Relaxed point defects in CdPb2S3 (P3m1)

Each is one defect in a periodic cell, named by the atoms that it adds and removes. Nearby atoms may have rearranged, and its site needn't be the most stable one. Unless it was free, the lattice is the bulk crystal's, which may come from another functional.

One S vacancy (Cd12Pb24S35, charge +2), relaxed in r2SCAN+rVV10:
71
Lattice="0 0 9.9877 12.2506 7.0729 0 0 14.1457 0" pbc="T T T"
Cd 2.094 3.497 0.041
Cd 0.025 7.085 0.036
Pb 4.085 7.112 0.039
Cd 8.177 7.119 0.025
Pb 12.221 7.061 0.042
Cd 2.01 10.569 0.029
Cd 6.163 10.592 0.027
Cd 10.215 10.573 0.031
Cd 10.235 17.659 0.029
Pb 8.182 14.134 0.104
S 0.026 4.695 1.462
S 4.1 11.806 1.459
S 8.162 18.852 1.451
S 4.193 4.399 1.608
S 1.911 8.326 1.592
S 6.287 8.34 1.588
S 10.072 8.316 1.591
S 0.008 11.604 1.587
S 8.194 11.579 1.595
S 2.33 15.386 1.6
S 10.407 15.407 1.593
Pb 10.197 5.905 3.227
Cd 0.031 9.431 3.245
Pb 4.065 9.433 3.233
Cd 8.189 9.409 3.246
Pb 12.207 9.438 3.249
Pb 2.061 12.95 3.248
Pb 6.166 12.96 3.2
Pb 8.185 16.464 3.217
Pb 2.021 5.927 3.254
Pb 6.148 5.872 3.253
Pb 10.239 12.942 3.256
Cd 3.917 2.453 3.423
S 6.23 10.715 4.779
S 10.163 17.531 4.773
S 0.015 7.194 4.913
S 8.176 7.205 4.92
S 1.94 10.539 4.921
S 10.117 10.542 4.912
S 4.108 14.299 4.869
S 6.022 17.603 4.882
S 2.038 3.529 4.999
S 4.099 7.072 5.013
S 0.012 14.14 5.016
S 8.205 14.13 5.012
Pb 4.093 4.706 6.703
Pb 8.174 4.718 6.68
Pb 2.019 8.269 6.722
Pb 6.158 8.308 6.68
Pb 10.187 8.265 6.718
Pb 4.077 11.775 6.678
Pb 8.173 11.763 6.707
Pb 12.227 11.796 6.74
Pb 2.037 15.32 6.698
Pb 6.115 15.34 6.71
Pb 10.223 15.328 6.717
Pb 12.218 18.795 6.677
S 6.234 5.955 8.393
S 2.043 12.83 8.399
S 0.024 2.469 8.492
S 1.951 5.819 8.494
S 0.007 9.42 8.527
S 8.189 9.445 8.53
S 4.097 9.541 8.493
S 6.019 12.935 8.519
S 8.14 16.613 8.539
S 10.116 19.975 8.482
S 10.166 12.994 8.597
S 4.18 16.46 8.619
Cd 6.133 3.734 9.868
Cd 3.912 14.045 9.864

One S vacancy (Cd12Pb24S35, charge -2), relaxed in r2SCAN+rVV10:
71
Lattice="0 0 9.9877 12.2506 7.0729 0 0 14.1457 0" pbc="T T T"
Cd 6.131 3.539 0.012
Cd 2.08 3.571 0.009
Pb 4.081 7.085 0.018
Cd 8.115 7.088 0.045
Cd 2.028 10.568 0.022
Cd 6.119 10.603 0.013
Cd 10.168 10.616 0.016
Pb 8.18 14.138 0.017
Cd 12.243 14.142 0.014
Cd 4.135 14.161 0.013
Cd 10.2 17.629 0.045
Pb -0.001 -0.002 0.097
S 0.004 4.745 1.395
S 8.14 4.698 1.414
S 4.113 11.778 1.397
S 2.275 1.313 1.539
S 4.093 4.566 1.615
S 1.904 8.294 1.61
S 6.247 8.328 1.621
S 9.982 8.365 1.58
S 8.136 11.65 1.602
S 6.003 15.407 1.618
S 10.34 15.397 1.623
S 12.241 18.615 1.583
Pb 0.039 2.087 3.233
Pb 1.818 13.146 3.244
Cd 4.121 2.379 3.271
Pb 2.022 5.821 3.254
Pb 6.205 5.912 3.252
Cd 0.001 9.412 3.28
Cd 8.15 9.442 3.276
Pb 4.013 9.505 3.261
Pb 10.238 12.867 3.26
Pb 6.053 12.985 3.254
Pb 8.223 16.562 3.253
Pb 10.589 6.117 3.361
S 2.125 3.401 4.928
S 6.05 3.493 4.907
S 8.197 7.225 4.939
S 10.126 10.49 4.909
S 1.897 10.595 4.913
S 6.214 10.554 4.9
S 12.246 14.245 4.905
S 4.014 14.283 4.93
S 10.359 17.636 4.938
S 4.072 7.084 4.98
S 8.175 14.13 4.984
Pb 4.052 4.649 6.692
Pb 8.177 4.721 6.655
Pb 10.389 8.1 6.722
Pb 1.984 8.337 6.686
Pb 6.19 8.257 6.683
Pb 8.212 11.693 6.684
Pb 4.06 11.798 6.663
Pb 12.247 11.76 6.659
Pb 1.829 15.198 6.687
Pb 6.058 15.33 6.694
Pb 10.248 15.381 6.683
Pb 12.214 19.083 6.725
S 1.973 5.814 8.422
S 6.218 5.85 8.431
S 6.029 12.945 8.423
S 8.175 16.609 8.431
S 0.006 2.45 8.499
S 10.102 5.834 8.521
S 4.044 9.542 8.463
S 2.135 12.928 8.504
S 10.286 12.877 8.459
S 4.118 16.522 8.547
S 8.12 9.443 8.575
S 12.242 16.451 8.58

One S vacancy (Cd12Pb24S35, charge +1, atomic moments summing to 0.4 μB), loosely relaxed in r2SCAN+rVV10:
71
Lattice="0 0 9.9877 12.2506 7.0729 0 0 14.1457 0" pbc="T T T"
Cd 2.095 3.496 0.046
Cd 0.005 7.082 0.031
Pb 4.095 7.109 0.035
Cd 8.173 7.112 0.018
Pb 12.23 7.061 0.039
Cd 2.015 10.577 0.021
Cd 6.16 10.594 0.03
Cd 10.205 10.593 0.025
Cd 10.235 17.661 0.028
Pb 8.09 14.195 0.189
S 8.164 18.851 1.447
S 0.028 4.692 1.466
S 4.092 11.794 1.456
S 4.191 4.402 1.604
S 1.901 8.33 1.591
S 6.293 8.337 1.589
S 10.066 8.321 1.595
S 0.012 11.603 1.589
S 8.183 11.596 1.593
S 2.329 15.384 1.603
S 10.385 15.412 1.596
Pb 6.183 13.077 3.141
Pb 8.096 16.399 3.146
Pb 4.091 9.456 3.24
Pb 2.069 12.95 3.248
Pb 10.195 20.018 3.239
Pb 2.022 5.924 3.259
Pb 6.149 5.865 3.253
Cd 0.011 9.433 3.255
Cd 8.177 9.428 3.255
Pb 12.211 9.439 3.257
Pb 10.237 12.942 3.257
Cd 3.938 2.443 3.414
S 6.24 10.659 4.83
S 10.218 17.552 4.832
S 0.015 7.194 4.907
S 8.183 7.194 4.918
S 1.951 10.536 4.917
S 10.116 10.541 4.906
S 4.109 14.299 4.878
S 6.023 17.598 4.886
S 2.062 3.52 4.975
S 4.094 7.061 5.006
S 0.014 14.139 5.012
S 8.197 14.134 4.991
Pb 2.043 1.181 6.7
Pb 4.09 4.704 6.704
Pb 2.024 8.266 6.715
Pb 6.16 8.329 6.657
Pb 10.195 8.266 6.713
Pb 4.092 11.78 6.664
Pb 8.17 11.774 6.719
Pb 6.119 15.336 6.715
Pb 10.214 15.323 6.728
Pb 8.174 18.848 6.668
Pb 12.202 18.786 6.653
Pb 12.205 11.808 6.763
S 6.23 5.928 8.41
S 2.064 12.855 8.414
S 0.029 2.461 8.495
S 1.964 5.815 8.496
S 0.006 9.418 8.523
S 8.186 9.444 8.525
S 4.091 9.536 8.49
S 6.012 12.926 8.514
S 8.142 16.617 8.53
S 10.121 19.98 8.479
S 10.226 12.958 8.565
S 4.174 16.456 8.609
Cd 6.141 3.706 9.885
Cd 3.937 14.052 9.883

One S vacancy (Cd12Pb24S35, charge -1, atomic moments summing to 0.5 μB), relaxed in r2SCAN+rVV10:
71
Lattice="0 0 9.9877 12.2506 7.0729 0 0 14.1457 0" pbc="T T T"
Pb 0.002 0 0.048
Cd 2.06 3.545 0.02
Cd 6.119 3.531 0.022
Pb 4.084 7.08 0.028
Cd 8.145 7.086 0.038
Cd 2.027 10.593 0.023
Cd 6.133 10.599 0.021
Cd 10.19 10.604 0.021
Pb 8.177 14.142 0.028
Cd 4.102 14.158 0.022
Cd 12.247 14.157 0.021
Cd 10.213 17.656 0.037
S 0.001 4.707 1.439
S 4.076 11.795 1.441
S 8.162 18.856 1.434
S 2.227 1.287 1.558
S 4.088 4.552 1.607
S 1.887 8.316 1.598
S 6.269 8.336 1.607
S 10.028 8.34 1.581
S 8.145 11.623 1.593
S 5.985 15.408 1.609
S 10.355 15.409 1.607
S 12.238 18.665 1.583
Pb 2.02 5.844 3.249
Pb 6.182 5.895 3.25
Pb 6.073 12.972 3.25
Pb 0.014 2.158 3.273
Cd 4.095 2.365 3.258
Pb 10.435 6.027 3.348
Cd 0.002 9.433 3.265
Cd 8.169 9.432 3.263
Pb 4.042 9.491 3.257
Pb 10.241 12.899 3.256
Pb 1.874 13.083 3.282
Pb 8.198 16.551 3.251
S 2.114 3.416 4.919
S 6.023 3.477 4.902
S 8.219 7.194 4.92
S 6.233 10.545 4.904
S 10.135 10.497 4.904
S 1.909 10.601 4.905
S 4.016 14.265 4.92
S 12.248 14.268 4.906
S 10.341 17.667 4.918
S 4.079 7.083 4.991
S 8.175 14.135 4.994
Pb -0.001 4.703 6.678
Pb 4.056 4.66 6.699
Pb 8.167 4.714 6.678
Pb 10.341 8.152 6.689
Pb 1.993 8.32 6.696
Pb 6.189 8.255 6.697
Pb 8.202 11.71 6.695
Pb 4.074 11.791 6.68
Pb 1.905 15.241 6.658
Pb 6.069 15.328 6.701
Pb 10.246 15.38 6.698
Pb 12.234 19.026 6.691
S 1.955 5.835 8.448
S 6.204 5.839 8.446
S 6.036 12.918 8.448
S 8.159 16.599 8.447
S 0.002 2.467 8.482
S 10.095 5.828 8.49
S 0 9.439 8.547
S 8.181 9.417 8.543
S 4.086 9.537 8.473
S 2.145 12.915 8.486
S 10.303 12.914 8.472
S 4.071 16.494 8.53

One S vacancy (Cd12Pb24S35, charge -3, atomic moments summing to 0.5 μB), loosely relaxed in r2SCAN+rVV10:
71
Lattice="0 0 9.9877 12.2506 7.0729 0 0 14.1457 0" pbc="T T T"
Cd 6.147 3.548 0
Pb 4.086 7.066 0.009
Cd 1.987 10.57 0.006
Cd 6.096 10.597 0.01
Cd 10.152 10.579 0
Cd 12.228 14.124 0.009
Pb 8.165 14.154 0.005
Cd 8.164 7.084 0.081
Cd 10.218 17.674 0.08
Pb 12.19 7.039 0.181
S 8.108 4.68 1.397
S 4.13 11.751 1.372
S 12.242 11.848 1.369
S 9.996 8.458 1.501
S 0.07 11.504 1.503
S 2.24 1.293 1.558
S 4.063 4.563 1.598
S 1.907 8.253 1.617
S 6.254 8.309 1.601
S 8.101 11.672 1.61
S 5.982 15.382 1.604
S 10.321 15.406 1.601
Cd 4.122 2.381 3.243
Pb 2.013 5.843 3.221
Pb 6.21 5.9 3.241
Cd 8.189 9.402 3.249
Pb 4.037 9.455 3.243
Pb 10.21 12.91 3.242
Pb 6.068 12.965 3.222
Pb 8.216 16.574 3.241
Pb 0.054 2.268 3.272
Pb 1.996 13.06 3.274
Cd 12.235 16.539 3.251
Pb 11.376 20.708 4.325
S 2.133 3.417 4.903
S 6.05 3.494 4.904
S 4.056 7.047 4.944
S 1.932 10.545 4.899
S 10.099 10.547 4.9
S 6.181 10.563 4.877
S 8.134 14.133 4.945
S 12.24 14.214 4.88
S 4.024 14.286 4.91
S 8.078 7.276 4.953
S 10.337 17.497 4.954
Pb 1.738 1.008 6.467
Pb 8.221 18.89 6.609
Pb 4.075 4.641 6.699
Pb 10.229 8.196 6.748
Pb 1.982 8.268 6.677
Pb 6.126 8.258 6.651
Pb 8.151 11.725 6.672
Pb 12.237 11.742 6.682
Pb 4.038 11.797 6.687
Pb 10.215 15.322 6.655
Pb 6.064 15.354 6.703
Pb 12.207 18.903 6.747
S 1.98 5.793 8.417
S 6.231 5.865 8.389
S 6.008 12.962 8.418
S 8.195 16.611 8.39
S 0.032 2.405 8.463
S 10.105 5.836 8.522
S 8.013 9.469 8.544
S 3.943 9.556 8.478
S 10.246 12.781 8.475
S 2.102 12.971 8.462
S 12.211 16.346 8.548
S 4.18 16.557 8.565
Cd 2.066 3.514 9.969
Cd 4.078 14.176 9.972

One Cd vacancy (Cd11Pb24S36, charge -2), relaxed in r2SCAN+rVV10:
71
Lattice="0 0 9.9877 12.2506 7.0729 0 0 14.1457 0" pbc="T T T"
Pb 4.087 7.019 0.048
Cd 8.175 7.087 0.025
Cd 2.037 10.594 0.021
Cd 6.129 10.587 0.025
Cd 10.191 10.615 0.02
Pb 8.118 14.179 0.05
Cd 12.233 14.163 0.024
Cd 10.223 17.684 0.024
Pb 0.061 0.039 0.052
Cd 2.083 3.511 0.058
Cd 6.072 3.506 0.062
Cd 4.082 14.195 0.059
S 2.149 1.244 1.541
S 4.078 4.606 1.542
S 8.163 4.714 1.468
S 4.078 11.789 1.465
S 12.246 11.786 1.466
S 6.025 15.379 1.544
S 1.879 8.336 1.597
S 6.288 8.341 1.592
S 10.054 8.34 1.597
S 8.158 11.611 1.594
S 10.365 15.424 1.592
S 12.248 18.688 1.595
Pb 2.07 5.825 3.247
Pb 6.093 5.812 3.25
Pb 10.199 5.891 3.241
Cd 0.003 9.438 3.249
Pb 4.077 9.449 3.245
Cd 8.172 9.434 3.249
Pb 6.074 13.03 3.249
Pb 10.221 12.956 3.245
Pb 8.08 16.521 3.25
Pb 0.078 2.374 3.251
Pb 2.094 13.027 3.252
S 0.001 7.2 4.9
S 8.158 7.202 4.904
S 6.235 10.549 4.898
S 10.105 10.548 4.892
S 1.935 10.554 4.891
S 10.314 17.612 4.901
S 0.005 0.006 4.994
S 2.068 3.522 4.993
S 6.092 3.518 4.982
S 4.083 7.074 4.997
S 8.166 14.149 4.997
S 4.083 14.177 4.997
Pb 2.091 1.208 6.671
Pb 0.013 4.701 6.668
Pb 4.088 4.653 6.671
Pb 8.141 4.701 6.666
Pb 2.018 8.276 6.709
Pb 6.142 8.269 6.713
Pb 10.183 8.268 6.71
Pb 4.076 11.809 6.669
Pb 8.175 11.756 6.708
Pb 10.231 15.333 6.713
Pb 6.072 15.359 6.672
Pb 12.248 18.832 6.707
S 4.09 2.364 8.528
S 1.924 5.838 8.479
S 6.236 5.842 8.477
S 10.111 5.839 8.476
S 0.008 9.44 8.524
S 8.177 9.434 8.524
S 4.082 9.54 8.477
S 12.244 9.551 8.477
S 2.141 12.902 8.478
S 6.016 12.895 8.48
S 10.3 12.916 8.478
S 8.175 16.627 8.478

One Pb vacancy (Cd12Pb23S36, charge -2), relaxed in r2SCAN+rVV10:
71
Lattice="0 0 9.9877 12.2506 7.0729 0 0 14.1457 0" pbc="T T T"
Pb 0.004 0.086 0.012
Pb 4.016 7.037 0.008
Cd 8.16 7.099 0.025
Cd 2.022 10.606 0.014
Cd 6.145 10.592 0.023
Pb 8.244 14.108 0.011
Cd 4.084 14.176 0.022
Cd 6.111 17.668 0.014
Cd 10.231 17.67 0.025
S 8.167 4.714 1.467
S 4.082 11.791 1.467
S 12.247 11.788 1.474
S 2.19 1.281 1.566
S 4.074 4.562 1.563
S 1.902 8.322 1.567
S 10.067 8.342 1.574
S 6.336 8.375 1.634
S 0.004 11.543 1.639
S 8.171 11.628 1.573
S 10.37 15.404 1.566
S 5.913 15.452 1.64
Cd 4.066 2.382 3.254
Pb 2.008 5.879 3.284
Pb 6.134 5.883 3.257
Pb 10.206 5.897 3.252
Cd 0.008 9.409 3.257
Pb 4.078 9.448 3.259
Cd 8.197 9.452 3.268
Pb 12.246 9.479 3.294
Pb 10.244 12.941 3.295
Pb 2.052 12.961 3.259
Pb 6.126 12.965 3.25
Pb 8.164 16.519 3.26
S 2.204 3.445 4.845
S 0 7.26 4.845
S 6.045 3.495 4.922
S 8.174 7.17 4.925
S 10.073 10.532 4.861
S 1.965 10.563 4.923
S 6.21 10.567 4.921
S 4.078 14.241 4.934
S 10.286 17.633 4.931
S 0.005 0.009 4.998
S 4.084 7.074 4.999
S 8.177 14.149 4.998
Pb 2.019 1.273 6.699
Pb 3.99 4.689 6.702
Pb 8.163 4.716 6.689
Pb 1.969 8.188 6.704
Pb 6.152 8.27 6.706
Pb 10.234 8.351 6.706
Pb 0.002 11.752 6.703
Pb 4.084 11.783 6.689
Pb 8.263 11.759 6.705
Pb 6.098 15.346 6.705
Pb 10.276 15.262 6.704
S 0 2.431 8.485
S 4.095 2.365 8.514
S 1.965 5.849 8.484
S 6.224 5.847 8.473
S 0.012 9.44 8.515
S 8.178 9.436 8.515
S 4.093 9.542 8.476
S 2.137 12.915 8.472
S 6.026 12.916 8.479
S 10.273 12.932 8.481
S 8.17 16.612 8.472
S 10.114 19.982 8.478
Cd 10.238 10.625 9.948
Cd 2.015 3.549 9.951
Cd 12.249 14.121 9.955

One interstitial S atom (Cd12Pb24S37, charge -2), relaxed in r2SCAN+rVV10:
73
Lattice="0 0 9.9877 12.2506 7.0729 0 0 14.1457 0" pbc="T T T"
Cd 1.978 3.493 0.012
Cd 0.047 7.074 0.034
Pb 4.164 7.112 0.003
Pb 12.248 7.072 0.043
Cd 2.05 10.571 0.036
Cd 6.15 10.649 0.034
Cd 10.181 10.636 0.036
Cd 4.012 14.112 0.013
Pb 8.243 14.194 0.006
Cd 8.215 7.189 0.075
Cd 10.332 17.663 0.068
Cd 6.106 17.667 0.465
S 0.023 4.666 1.442
S 4.049 11.832 1.445
S 8.17 18.861 1.363
S 4.01 4.516 1.51
S 5.914 15.357 1.514
S 1.912 8.349 1.63
S 10.023 8.353 1.57
S 6.241 8.453 1.604
S 8.185 11.626 1.631
S 10.442 15.326 1.604
S 12.245 18.652 1.568
S 2.125 1.228 1.691
Cd 4.047 2.336 3.237
Pb 2.081 5.877 3.23
Pb 6.13 13.01 3.233
Pb 6.143 5.913 3.253
Pb 10.141 5.855 3.25
Cd 0.037 9.411 3.275
Pb 12.229 9.424 3.279
Pb 4.094 9.474 3.264
Cd 8.166 9.475 3.276
Pb 2.027 12.953 3.28
Pb 10.25 12.956 3.264
Pb 8.192 16.51 3.251
S 5.979 3.451 4.715
S 0.171 7.077 4.821
S 8.104 7.244 4.813
S 6.216 10.755 4.822
S 10.325 17.544 4.812
S 2.087 3.409 4.886
S 12.058 6.963 4.882
S 4.165 7.095 4.931
S 8.228 14.207 4.927
S 3.999 14.252 4.891
S 1.925 10.544 4.964
S 10.092 10.543 4.964
Pb 0.023 4.692 6.682
Pb 4.038 4.655 6.698
Pb 2.082 8.239 6.707
Pb 10.101 8.241 6.731
Pb 6.163 8.444 6.656
Pb 4.076 11.82 6.684
Pb 8.177 11.83 6.708
Pb 1.876 15.227 6.664
Pb 6.058 15.321 6.708
Pb 10.393 15.262 6.654
Pb 12.186 18.774 6.727
Pb 8.116 4.692 6.84
S 6.067 3.511 8.032
S 6.369 6.48 8.419
S 12.103 9.501 8.433
S 2.029 12.805 8.433
S 8.786 16.415 8.415
S 3.52 2.033 8.484
S 1.943 5.833 8.492
S 10.149 5.859 8.53
S 0.165 9.366 8.494
S 4.086 9.58 8.474
S 8.195 9.609 8.492
S 6.021 12.912 8.498
S 10.342 12.896 8.473

One interstitial S atom (Cd12Pb24S37, charge -1, atomic moments summing to 0.6 μB), relaxed in r2SCAN+rVV10:
73
Lattice="0 0 9.9877 12.2506 7.0729 0 0 14.1457 0" pbc="T T T"
Cd 1.994 3.523 0.028
Cd 0.034 7.089 0.015
Pb 4.139 7.086 0.008
Pb 12.238 7.067 0.025
Cd 8.207 7.188 0.044
Cd 2.049 10.59 0.016
Cd 6.156 10.631 0.015
Cd 10.197 10.625 0.016
Cd 4.046 14.11 0.03
Pb 8.207 14.187 0.011
Cd 10.328 17.655 0.04
Cd 6.165 17.699 0.602
S 0.027 4.694 1.437
S 4.077 11.822 1.438
S 8.228 18.893 1.395
S 4.005 4.528 1.563
S 1.908 8.352 1.604
S 6.264 8.427 1.591
S 10.039 8.357 1.568
S 0.007 11.59 1.563
S 8.186 11.625 1.602
S 5.924 15.346 1.564
S 10.431 15.358 1.593
S 2.128 1.23 1.661
Pb 2.055 5.921 3.22
Pb 4.087 9.481 3.243
Pb 10.252 12.945 3.244
Pb 6.153 12.967 3.225
Cd 4.041 2.333 3.258
Pb 6.152 5.941 3.275
Pb 10.182 5.878 3.275
Cd 0.02 9.427 3.27
Pb 12.232 9.435 3.253
Cd 8.171 9.451 3.271
Pb 2.037 12.95 3.252
Pb 8.224 16.504 3.276
S 6.004 3.467 4.741
S 0.126 7.123 4.838
S 6.231 10.692 4.837
S 2.112 3.442 4.898
S 12.133 7.004 4.897
S 4.156 7.13 4.918
S 8.136 7.2 4.862
S 1.928 10.546 4.929
S 10.095 10.543 4.928
S 8.25 14.182 4.92
S 4.04 14.257 4.902
S 10.303 17.592 4.858
Pb 1.904 1.1 6.615
Pb 4.034 4.764 6.608
Pb 6.146 15.271 6.624
Pb 0.001 4.697 6.687
Pb 10.14 8.242 6.722
Pb 2.067 8.27 6.691
Pb 6.167 8.396 6.68
Pb 4.071 11.795 6.688
Pb 8.194 11.799 6.69
Pb 10.352 15.295 6.678
Pb 12.204 18.803 6.716
Pb 7.996 4.618 6.884
S 5.723 3.32 8.203
S 6.345 6.352 8.414
S 12.159 9.514 8.444
S 2.067 12.845 8.443
S 8.664 16.46 8.412
S 3.563 2.056 8.514
S 1.956 5.832 8.464
S 10.124 5.844 8.455
S 0.13 9.395 8.486
S 4.093 9.561 8.477
S 8.202 9.562 8.486
S 6.029 12.924 8.467
S 10.327 12.911 8.476

One interstitial Cd atom (Cd13Pb24S36, charge +2), relaxed in r2SCAN+rVV10:
73
Lattice="0 0 9.9877 12.2506 7.0729 0 0 14.1457 0" pbc="T T T"
Cd 6.148 3.548 0.048
Cd 8.073 7.066 0.029
Pb 4.104 7.156 0.036
Cd 6.189 10.538 0.016
Cd 2.006 10.6 0.034
Cd 10.187 10.576 0.034
Pb 8.257 14.12 0.034
Cd 12.225 14.232 0.016
Cd 10.158 17.597 0.029
Pb 11.894 6.866 0.145
Cd 2.037 4.023 0.224
Cd 4.525 13.892 0.234
S 4.086 11.695 1.472
S 12.174 11.836 1.476
S 8.15 18.847 1.457
S 4.131 4.587 1.598
S 6.257 8.336 1.602
S 9.97 8.299 1.609
S 1.861 8.358 1.592
S 8.17 11.577 1.587
S 6.042 15.432 1.604
S 10.349 15.391 1.602
S 12.174 18.627 1.605
S 2.23 1.288 1.722
Cd 4.176 2.412 3.211
Pb 12.173 9.472 3.168
Pb 2.043 12.875 3.168
Pb 6.145 5.905 3.293
Pb 2.019 5.991 3.283
Pb 4.08 9.422 3.309
Cd 8.137 9.433 3.298
Pb 6.2 12.894 3.293
Pb 10.197 12.965 3.311
Pb 8.193 16.512 3.296
Cd 12.239 16.474 3.299
Pb 10.126 19.99 3.283
S 2.133 3.497 4.797
S 4.096 14.242 4.801
S 8.151 7.195 4.943
S 10.105 10.522 4.915
S 1.916 10.558 4.913
S 6.221 10.55 4.926
S 12.249 14.252 4.929
S 6.019 17.619 4.907
S 10.308 17.6 4.937
S 12.231 21.205 4.893
S 4.08 7.098 4.995
S 8.185 14.126 4.998
Pb 2.038 1.178 6.204
Pb 0.015 4.689 6.694
Pb 4.061 4.703 6.687
Pb 10.189 8.248 6.706
Pb 2.009 8.336 6.709
Pb 6.142 8.27 6.738
Pb 8.225 11.711 6.706
Pb 4.072 11.805 6.69
Pb 6.11 15.31 6.692
Pb 10.23 15.33 6.739
Pb 8.093 18.812 6.68
Pb 12.235 18.836 6.699
S 6.18 5.842 8.45
S 1.929 5.908 8.433
S 6.082 12.857 8.432
S 0.008 2.438 8.511
S 4.25 2.453 8.468
S 8.207 9.399 8.524
S 4.074 9.579 8.469
S 2.107 12.917 8.5
S 10.336 12.879 8.469
S 12.245 16.549 8.526
S 8.15 16.573 8.452
S 10.036 19.937 8.474
Cd 2.204 15.397 9.213

One interstitial Cd atom (Cd13Pb24S36, charge +1, atomic moments summing to 0.5 μB), relaxed in r2SCAN+rVV10:
73
Lattice="0 0 9.9877 12.2506 7.0729 0 0 14.1457 0" pbc="T T T"
Pb 4.108 7.144 0.033
Cd 8.087 7.075 0.032
Cd 6.183 10.541 0.018
Cd 2.01 10.583 0.023
Cd 10.177 10.588 0.027
Pb 8.243 14.127 0.034
Cd 12.224 14.224 0.02
Cd 10.174 17.605 0.031
Pb 11.922 6.882 0.144
Cd 6.164 17.703 0.055
Cd 2.033 3.997 0.193
Cd 4.493 13.902 0.197
S 8.151 18.847 1.449
S 4.103 11.708 1.479
S 12.195 11.844 1.482
S 4.114 4.569 1.606
S 6.255 8.331 1.601
S 9.983 8.317 1.615
S 1.862 8.369 1.593
S 8.18 11.569 1.588
S 6.014 15.424 1.611
S 10.347 15.391 1.601
S 12.198 18.628 1.61
S 2.201 1.28 1.742
Cd 4.151 2.398 3.219
Pb 12.189 9.471 3.186
Pb 2.047 12.893 3.18
Pb 6.139 5.907 3.295
Pb 2.03 5.983 3.283
Pb 4.077 9.423 3.305
Cd 8.139 9.431 3.297
Pb 6.199 12.907 3.286
Pb 10.199 12.96 3.307
Pb 8.187 16.504 3.295
Cd 12.238 16.477 3.297
Pb 10.132 19.992 3.291
S 2.131 3.53 4.843
S 4.123 14.223 4.84
S 6.015 3.472 4.912
S 0 7.197 4.911
S 8.141 7.183 4.922
S 6.235 10.543 4.906
S 10.106 10.525 4.93
S 1.919 10.56 4.923
S 10.288 17.595 4.914
S 12.201 21.186 4.92
S 4.086 7.109 4.985
S 8.197 14.125 4.987
Pb 2.037 15.32 6.205
Pb -0.001 4.695 6.693
Pb 4.068 4.709 6.691
Pb 10.185 8.245 6.713
Pb 2.009 8.323 6.7
Pb 6.139 8.264 6.733
Pb 8.213 11.716 6.701
Pb 4.067 11.787 6.691
Pb 6.114 15.315 6.696
Pb 10.227 15.328 6.732
Pb 8.114 18.826 6.68
Pb 12.231 18.832 6.707
S 1.925 5.914 8.441
S 6.196 5.873 8.445
S 6.086 12.854 8.438
S 8.18 16.57 8.45
S 4.32 2.501 8.47
S 8.181 9.405 8.524
S 4.084 9.548 8.472
S 12.178 9.551 8.497
S 2.099 12.821 8.481
S 10.311 12.9 8.471
S 12.235 16.517 8.523
S 10.051 19.945 8.492
Cd 2.207 15.399 9.168

One interstitial Pb atom (Cd12Pb25S36, charge +4), loosely relaxed in r2SCAN+rVV10:
73
Lattice="0 0 9.9877 12.2506 7.0729 0 0 14.1457 0" pbc="T T T"
Cd 1.958 3.533 0.002
Cd 0.041 6.993 0.003
Cd 2.124 10.6 0.001
Cd 6.076 10.685 0.004
Cd 10.238 10.685 0.001
Cd 4.033 14.075 0.003
Pb 0.078 0.051 0.06
Pb 4.009 7.105 0.051
Pb 8.151 14.055 0.052
Cd 8.118 7.772 0.158
Cd 10.828 17.286 0.19
Cd 5.559 17.354 0.194
S 2.232 1.293 1.534
S 1.86 8.338 1.544
S 4.077 11.783 1.476
S 12.244 11.787 1.477
S 3.983 4.583 1.64
S 6.177 8.4 1.641
S 10.09 8.409 1.631
S 0.082 11.625 1.642
S 8.148 11.591 1.551
S 5.955 15.3 1.64
S 10.351 15.296 1.64
S 8.067 4.668 1.857
Pb 5.952 5.987 3.245
Pb 10.336 5.973 3.216
Pb 8.155 16.316 3.247
Cd 4.018 2.322 3.297
Pb 0.064 2.408 3.272
Pb 1.96 5.93 3.283
Cd 0.054 9.394 3.296
Pb 4.008 9.483 3.276
Cd 8.159 9.494 3.288
Pb 6.112 12.881 3.283
Pb 10.214 12.881 3.276
Pb 2.119 13.001 3.276
S 2.172 3.5 4.939
S 6.001 3.467 4.861
S 8.16 7.184 4.854
S 6.22 10.507 4.918
S 10.104 10.543 4.893
S 1.923 10.559 4.898
S 4.104 14.275 4.931
S 12.209 14.275 4.912
S 10.299 17.625 4.851
S 0.021 0.022 4.965
S 4.06 7.088 5.007
S 8.161 14.115 5.002
Pb 8.165 4.725 6.111
Pb 2.001 1.158 6.678
Pb 0.002 4.72 6.705
Pb 4.067 4.663 6.694
Pb 2.074 8.222 6.673
Pb 6.158 8.303 6.691
Pb 10.182 8.323 6.655
Pb 0.035 11.744 6.66
Pb 4.078 11.79 6.703
Pb 8.154 11.836 6.677
Pb 6.058 15.326 6.683
Pb 10.265 15.323 6.685
S 10.213 5.948 8.349
S 3.995 2.308 8.438
S 0.118 9.383 8.407
S 8.187 9.569 8.41
S 1.953 5.81 8.46
S 6.237 5.917 8.512
S 4.108 9.527 8.454
S 12.21 9.534 8.46
S 2.103 12.882 8.465
S 5.998 12.927 8.459
S 10.309 12.946 8.458
S 8.181 16.533 8.477
Pb 8.28 18.872 9.392
